Relaxed structures: Fm-3m LiBr(100) on P21/m ZrSe3(001)

4 cells of LiBr(100) on 3 of ZrSe3(001), with [001] along [100]; the film is strained by +3.7% and −0.4% in the plane and −0.8% along its normal. The learned potential PET-MAD placed the film on the substrate, for up to three pairs of terminations. DFT then relaxed up to 6 Å on each side of the interface, with the rest of the substrate held and the rest of the film rigid, and the same atoms of each slab alone.

The interface (28 Br, 28 Li, 54 Se and 18 Zr atoms), relaxed in r2SCAN+rVV10:
128
Lattice="0 5.4177 0 -11.283 0 0 0 0 60.48" pbc="T T F"
Se -10.35 2.155 7.848
Se -6.589 2.155 7.848
Se -2.828 2.155 7.848
Se -10.341 5.232 7.823
Se -6.58 5.232 7.823
Se -2.819 5.232 7.823
Zr -8.465 0.978 9.468
Zr -4.704 0.978 9.468
Zr -0.943 0.978 9.468
Se -8.462 3.69 10.455
Se -4.701 3.69 10.455
Se -0.94 3.69 10.455
Se -10.344 0.977 11.45
Se -6.583 0.977 11.45
Se -2.822 0.977 11.45
Zr -10.343 3.688 12.437
Zr -6.582 3.688 12.437
Zr -2.821 3.688 12.437
Se -8.462 2.49 14.041
Se -4.701 2.49 14.041
Se -0.94 2.49 14.041
Se -8.462 4.844 14.098
Se -4.701 4.844 14.098
Se -0.94 4.844 14.098
Se -10.343 1.056 17.278
Se -6.582 1.056 17.278
Se -2.821 1.056 17.278
Se -10.343 3.41 17.335
Se -6.582 3.41 17.335
Se -2.821 3.41 17.335
Zr -8.462 2.211 18.94
Zr -4.701 2.211 18.94
Zr -0.94 2.211 18.94
Se -8.462 4.924 19.912
Se -4.701 4.924 19.912
Se -0.94 4.924 19.912
Se -10.343 2.209 20.928
Se -6.582 2.209 20.928
Se -2.821 2.209 20.928
Zr -10.343 4.922 21.901
Zr -6.582 4.922 21.901
Zr -2.821 4.922 21.901
Se -8.462 3.724 23.505
Se -4.701 3.724 23.505
Se -0.94 3.724 23.505
Se -8.462 0.66 23.562
Se -4.701 0.66 23.562
Se -0.94 0.66 23.562
Se -10.343 2.29 26.742
Se -6.582 2.29 26.742
Se -2.821 2.29 26.742
Se -10.343 4.644 26.799
Se -6.582 4.644 26.799
Se -2.821 4.644 26.799
Zr -8.462 3.445 28.404
Zr -4.701 3.445 28.404
Zr -0.94 3.445 28.404
Se -8.462 0.731 29.373
Se -0.94 0.731 29.373
Se -4.701 0.753 29.373
Se -10.343 3.439 30.388
Se -6.582 3.446 30.388
Se -2.82 3.446 30.388
Zr -10.343 0.716 31.358
Zr -6.582 0.746 31.362
Zr -2.82 0.747 31.362
Se -4.7 4.888 32.845
Se -8.488 1.962 32.907
Se -0.914 1.96 32.911
Se -4.702 1.809 33.145
Se -8.431 5.032 33.068
Se -0.972 5.029 33.065
Br -7.512 1.722 36.434
Br -1.907 1.721 36.437
Br -10.354 4.425 36.395
Br -4.707 4.431 36.445
Li -10.416 1.721 36.605
Li -4.756 1.728 36.565
Li -7.588 4.436 36.583
Li -1.935 4.433 36.591
Li -7.542 1.727 39.108
Li -1.935 1.726 39.114
Li -10.364 4.431 39.101
Li -4.73 4.433 39.109
Br -10.35 1.722 39.165
Br -4.711 1.724 39.172
Br -7.539 4.431 39.167
Br -1.882 4.431 39.17
Li -10.356 1.726 41.849
Br -7.535 1.726 41.849
Li -4.714 1.726 41.849
Br -1.894 1.726 41.849
Br -10.356 4.435 41.849
Li -7.535 4.435 41.849
Br -4.714 4.435 41.849
Li -1.894 4.435 41.849
Br -10.356 1.726 44.55
Li -7.535 1.726 44.55
Br -4.714 1.726 44.55
Li -1.894 1.726 44.55
Li -10.356 4.435 44.55
Br -7.535 4.435 44.55
Li -4.714 4.435 44.55
Br -1.894 4.435 44.55
Li -10.356 1.726 47.25
Br -7.535 1.726 47.25
Li -4.714 1.726 47.25
Br -1.894 1.726 47.25
Br -10.356 4.435 47.25
Li -7.535 4.435 47.25
Br -4.714 4.435 47.25
Li -1.894 4.435 47.25
Br -10.356 1.724 49.909
Br -4.715 1.724 49.909
Br -7.536 4.433 49.909
Br -1.894 4.433 49.909
Li -7.518 1.732 49.99
Li -1.876 1.732 49.99
Li -10.338 4.441 49.99
Li -4.697 4.441 49.99
Li -10.353 1.73 52.457
Li -4.711 1.73 52.457
Li -7.532 4.438 52.457
Li -1.89 4.438 52.457
Br -7.532 1.726 52.683
Br -1.89 1.726 52.683
Br -10.352 4.435 52.683
Br -4.711 4.435 52.683

The strained slab of Fm-3m LiBr(100) alone (28 Br and 28 Li atoms), relaxed in r2SCAN+rVV10:
56
Lattice="0 5.4177 0 -11.283 0 0 0 0 30.24" pbc="T T F"
Br -7.528 1.73 6.988
Br -1.892 1.725 6.987
Br -10.349 4.436 6.988
Br -4.708 4.434 6.988
Li -10.376 1.733 7.22
Li -4.727 1.738 7.222
Li -7.546 4.436 7.221
Li -1.921 4.461 7.223
Li -7.532 1.737 9.667
Li -1.889 1.735 9.673
Li -10.345 4.441 9.663
Li -4.707 4.442 9.672
Br -10.354 1.728 9.762
Br -4.712 1.73 9.763
Br -7.534 4.437 9.763
Br -1.893 4.438 9.763
Li -10.356 1.728 12.419
Br -7.535 1.728 12.419
Li -4.714 1.728 12.419
Br -1.894 1.728 12.419
Br -10.356 4.437 12.419
Li -7.535 4.437 12.419
Br -4.714 4.437 12.419
Li -1.894 4.437 12.419
Br -10.356 1.728 15.119
Li -7.535 1.728 15.119
Br -4.714 1.728 15.119
Li -1.894 1.728 15.119
Li -10.356 4.437 15.119
Br -7.535 4.437 15.119
Li -4.714 4.437 15.119
Br -1.894 4.437 15.119
Li -10.356 1.728 17.82
Br -7.535 1.728 17.82
Li -4.714 1.728 17.82
Br -1.894 1.728 17.82
Br -10.356 4.437 17.82
Li -7.535 4.437 17.82
Br -4.714 4.437 17.82
Li -1.894 4.437 17.82
Br -10.356 1.726 20.478
Br -4.715 1.726 20.478
Br -7.536 4.435 20.478
Br -1.894 4.435 20.478
Li -7.518 1.735 20.56
Li -1.876 1.735 20.56
Li -10.338 4.444 20.56
Li -4.697 4.444 20.56
Li -10.353 1.732 23.027
Li -4.711 1.732 23.027
Li -7.532 4.44 23.027
Li -1.89 4.44 23.027
Br -7.532 1.728 23.253
Br -1.89 1.728 23.253
Br -10.352 4.437 23.253
Br -4.711 4.437 23.253
